Relaxed structures: Fm-3m CaSe(100) on P-3m1 Ba3MgNb2O9(01-11)

3 cells of CaSe(100) on 1 of Ba3MgNb2O9(01-11), with [001] along [2-1-10]; the film is strained by −2.5% and −2.7% in the plane and +1.0% along its normal. The learned potential PET-MAD placed the film on the substrate, for up to three pairs of terminations. DFT then relaxed up to 6 Å on each side of the interface, with the rest of the substrate held and the rest of the film rigid, and the same atoms of each slab alone.

The interface (15 Ba, 21 Ca, 5 Mg, 10 Nb, 45 O and 21 Se atoms), relaxed in r2SCAN+rVV10:
117
Lattice="5.7618 0 0 2.8809 8.655 0 0 0 53.76" pbc="T T F"
O 5.761 8.629 7.409
O 5.761 2.832 7.545
Ba 2.885 2.678 7.585
O 2.881 5.715 7.555
Ba 5.766 5.959 7.577
Ba 2.886 8.606 7.614
O 1.397 1.469 9.535
O 4.365 1.47 9.535
Nb 5.764 2.818 9.471
O 4.331 4.281 9.523
O 7.187 4.285 9.522
Nb 2.883 5.786 9.531
O 4.286 7.128 9.524
O 7.24 7.128 9.525
Mg 5.763 8.635 9.507
O 2.881 5.702 11.502
Ba 2.884 2.869 11.603
O 5.762 2.853 11.586
Ba 5.764 5.744 11.594
Ba 2.882 8.611 11.585
O 5.761 8.639 11.651
O 1.441 1.414 13.622
O 4.321 1.414 13.622
O 4.36 4.245 13.611
O 7.163 4.245 13.611
Mg 2.881 5.741 13.622
O 4.36 7.238 13.633
O 7.163 7.238 13.633
Nb 5.762 8.554 13.571
Nb 5.762 2.929 13.673
O 5.762 2.845 15.595
Ba 2.881 2.86 15.66
Ba 5.762 5.746 15.661
O 2.881 5.761 15.726
Ba 2.881 8.63 15.661
O 5.762 8.63 15.661
Nb 2.881 5.677 17.648
O 1.48 1.368 17.688
O 4.282 1.368 17.688
Mg 5.762 2.865 17.699
O 1.479 4.361 17.71
O 4.282 4.361 17.71
O 4.321 7.192 17.699
O 7.202 7.192 17.699
Nb 2.881 0.052 17.75
Ba 2.881 2.869 19.738
O 2.881 5.754 19.738
Ba 5.762 5.754 19.738
Ba 2.881 8.638 19.737
O 5.762 8.623 19.672
O 5.762 2.884 19.803
Nb 5.761 2.804 21.718
O 1.398 1.487 21.781
O 4.363 1.487 21.78
O 1.439 4.312 21.781
O 4.325 4.313 21.781
Nb 2.881 5.828 21.834
O 4.282 7.142 21.773
O 7.241 7.141 21.773
Mg 5.761 8.643 21.78
Ba 2.881 2.855 23.819
O 5.762 2.859 23.827
O 2.881 5.735 23.751
Ba 5.761 5.765 23.848
Ba 2.88 8.654 23.823
O 2.881 0.037 23.888
O 1.422 4.216 25.83
O 4.341 4.218 25.829
Mg 2.88 5.755 25.841
O 4.332 7.299 25.842
O 7.19 7.299 25.843
Nb 5.761 8.556 25.814
O 1.431 1.441 25.895
O 4.334 1.44 25.894
Nb 5.761 2.959 25.879
Ca 2.88 2.915 27.71
Ca 2.88 8.589 27.693
Ca 5.762 5.79 28.403
Se 2.881 0.061 28.476
Se 5.761 2.837 28.475
Se 2.881 5.751 28.474
Se 2.881 2.896 31.331
Se 5.762 5.769 31.326
Se 2.881 8.646 31.332
Ca 2.881 0.036 31.419
Ca 5.762 2.849 31.432
Ca 2.881 5.77 31.399
Ca 0 -0.001 34.348
Se 2.881 -0.001 34.348
Ca 2.881 2.884 34.348
Se 5.762 2.884 34.348
Se 2.881 5.769 34.348
Ca 5.762 5.769 34.348
Se 0 -0.001 37.338
Ca 2.881 -0.001 37.338
Se 2.881 2.884 37.338
Ca 5.762 2.884 37.338
Ca 2.881 5.769 37.338
Se 5.762 5.769 37.338
Ca 0 -0.001 40.328
Se 2.881 -0.001 40.328
Ca 2.881 2.884 40.328
Se 5.762 2.884 40.328
Se 2.881 5.769 40.328
Ca 5.762 5.769 40.328
Se 0.002 0.002 43.288
Ca 2.885 0.002 43.328
Se 2.883 2.887 43.288
Ca 5.766 2.887 43.328
Ca 2.885 5.772 43.328
Se 5.764 5.772 43.288
Ca 0.003 0.002 46.208
Ca 2.884 2.887 46.208
Ca 5.765 5.772 46.208
Se 2.885 0.003 46.332
Se 5.766 2.888 46.332
Se 2.885 5.773 46.332

The strained slab of Fm-3m CaSe(100) alone (21 Ca and 21 Se atoms), relaxed in r2SCAN+rVV10:
42
Lattice="5.7618 0 0 2.8809 8.655 0 0 0 32" pbc="T T F"
Se 5.765 2.882 7.01
Se 2.883 5.767 7.009
Se 5.764 8.652 7.01
Ca 2.883 2.882 7.133
Ca 5.764 5.768 7.131
Ca 2.884 8.652 7.132
Se 2.882 2.881 10.05
Ca 5.764 2.88 10.006
Ca 2.882 5.766 10.006
Se 5.763 5.766 10.049
Se 2.882 8.651 10.049
Ca 5.763 8.65 10.006
Ca 2.881 2.88 13.007
Se 5.762 2.88 13.007
Se 2.881 5.765 13.007
Ca 5.762 5.765 13.007
Ca 2.881 8.65 13.007
Se 5.762 8.65 13.007
Se 2.881 2.88 15.997
Ca 5.762 2.88 15.997
Ca 2.881 5.765 15.997
Se 5.762 5.765 15.997
Se 2.881 8.65 15.997
Ca 5.762 8.65 15.997
Ca 2.881 2.88 18.988
Se 5.762 2.88 18.988
Se 2.881 5.765 18.988
Ca 5.762 5.765 18.988
Ca 2.881 8.65 18.988
Se 5.762 8.65 18.988
Se 2.883 2.882 21.947
Se 5.764 5.768 21.947
Se 2.883 8.652 21.947
Ca 5.766 2.883 21.986
Ca 2.885 5.768 21.986
Ca 5.766 8.653 21.986
Ca 2.884 2.883 24.867
Ca 5.765 5.768 24.867
Ca 2.884 8.653 24.867
Se 5.765 2.884 24.991
Se 2.885 5.769 24.991
Se 5.765 8.654 24.991

The interface (15 Ba, 21 Ca, 5 Mg, 10 Nb, 45 O and 21 Se atoms), relaxed in r2SCAN+rVV10:
117
Lattice="5.7618 0 0 2.8809 8.655 0 0 0 53.76" pbc="T T F"
O 1.377 1.495 7.313
O 4.388 1.495 7.313
O 1.434 4.282 7.303
O 4.33 4.282 7.311
O 4.263 7.087 7.318
O 7.263 7.085 7.321
Mg 5.763 8.623 7.323
Nb 5.764 2.79 7.414
Nb 2.883 5.791 7.433
Ba 5.764 5.759 9.245
Ba 2.881 8.603 9.247
Ba 2.883 2.836 9.259
O 5.764 2.853 9.322
O 2.881 5.711 9.301
O 5.763 8.642 9.403
Nb 5.761 8.548 11.319
O 1.435 1.417 11.385
O 4.33 1.419 11.382
O 4.365 4.232 11.377
O 7.159 4.232 11.375
Mg 2.88 5.739 11.389
O 4.363 7.24 11.4
O 7.16 7.24 11.402
Nb 5.761 2.922 11.47
O 5.762 2.845 13.361
Ba 2.881 2.86 13.426
Ba 5.762 5.746 13.427
Ba 2.881 8.63 13.426
O 5.762 8.63 13.426
O 2.881 5.761 13.492
Nb 2.881 5.677 15.414
Nb 2.881 0.052 15.516
O 1.48 1.368 15.454
O 4.282 1.368 15.454
Mg 5.762 2.865 15.465
O 1.479 4.361 15.476
O 4.282 4.361 15.476
O 4.321 7.192 15.465
O 7.202 7.192 15.465
O 5.762 8.623 17.438
Ba 2.881 2.869 17.504
O 2.881 5.754 17.504
Ba 5.762 5.754 17.504
Ba 2.881 8.638 17.503
O 5.762 2.884 17.57
Nb 5.762 2.8 19.491
O 1.44 4.315 19.542
O 4.321 4.315 19.542
O 4.282 7.146 19.531
O 7.241 7.146 19.531
Mg 5.762 8.643 19.542
O 1.401 1.484 19.553
O 4.36 1.484 19.553
Nb 2.881 5.83 19.593
O 2.881 5.742 21.512
Ba 2.881 2.868 21.556
O 5.762 2.881 21.58
Ba 5.762 5.775 21.572
Ba 2.881 8.637 21.562
O 2.881 0.018 21.662
O 1.428 1.444 23.607
O 4.334 1.444 23.607
O 4.364 4.263 23.611
O 7.159 4.263 23.611
O 4.358 7.253 23.623
O 7.166 7.254 23.623
Nb 5.762 8.588 23.618
Nb 5.762 2.93 23.675
Mg 2.881 5.752 23.684
Ba 2.881 2.943 25.511
Ba 5.762 5.778 25.505
Ba 2.881 8.56 25.506
O 2.881 0.039 25.634
O 5.762 2.859 25.622
O 2.88 5.754 25.899
Ca 2.88 5.762 28.208
Ca 5.761 8.649 28.489
Se 5.761 0.009 28.625
Se 2.88 2.868 28.632
Ca 5.761 2.884 28.572
Se 5.761 5.764 28.623
Se 2.88 0.002 31.506
Se 5.761 2.873 31.526
Se 2.88 5.762 31.509
Ca 2.88 2.897 31.572
Ca 5.761 5.77 31.556
Ca 2.88 8.625 31.566
Se 2.88 2.878 34.515
Ca 5.761 2.878 34.515
Ca 2.88 5.764 34.515
Se 5.761 5.764 34.515
Se 2.88 8.649 34.515
Ca 5.761 8.649 34.515
Ca 2.88 2.878 37.505
Se 5.761 2.878 37.505
Se 2.88 5.764 37.505
Ca 5.761 5.764 37.505
Ca 2.88 8.649 37.505
Se 5.761 8.649 37.505
Se 2.88 2.878 40.495
Ca 5.761 2.878 40.495
Ca 2.88 5.764 40.495
Se 5.761 5.764 40.495
Se 2.88 8.649 40.495
Ca 5.761 8.649 40.495
Ca 2.884 2.882 43.494
Se 5.763 2.881 43.455
Se 2.882 5.766 43.455
Ca 5.765 5.767 43.494
Ca 2.884 8.652 43.494
Se 5.763 8.651 43.455
Ca 5.764 2.882 46.374
Ca 2.883 5.767 46.374
Ca 5.764 8.652 46.374
Se 2.884 2.882 46.498
Se 5.764 5.767 46.498
Se 2.884 8.652 46.498
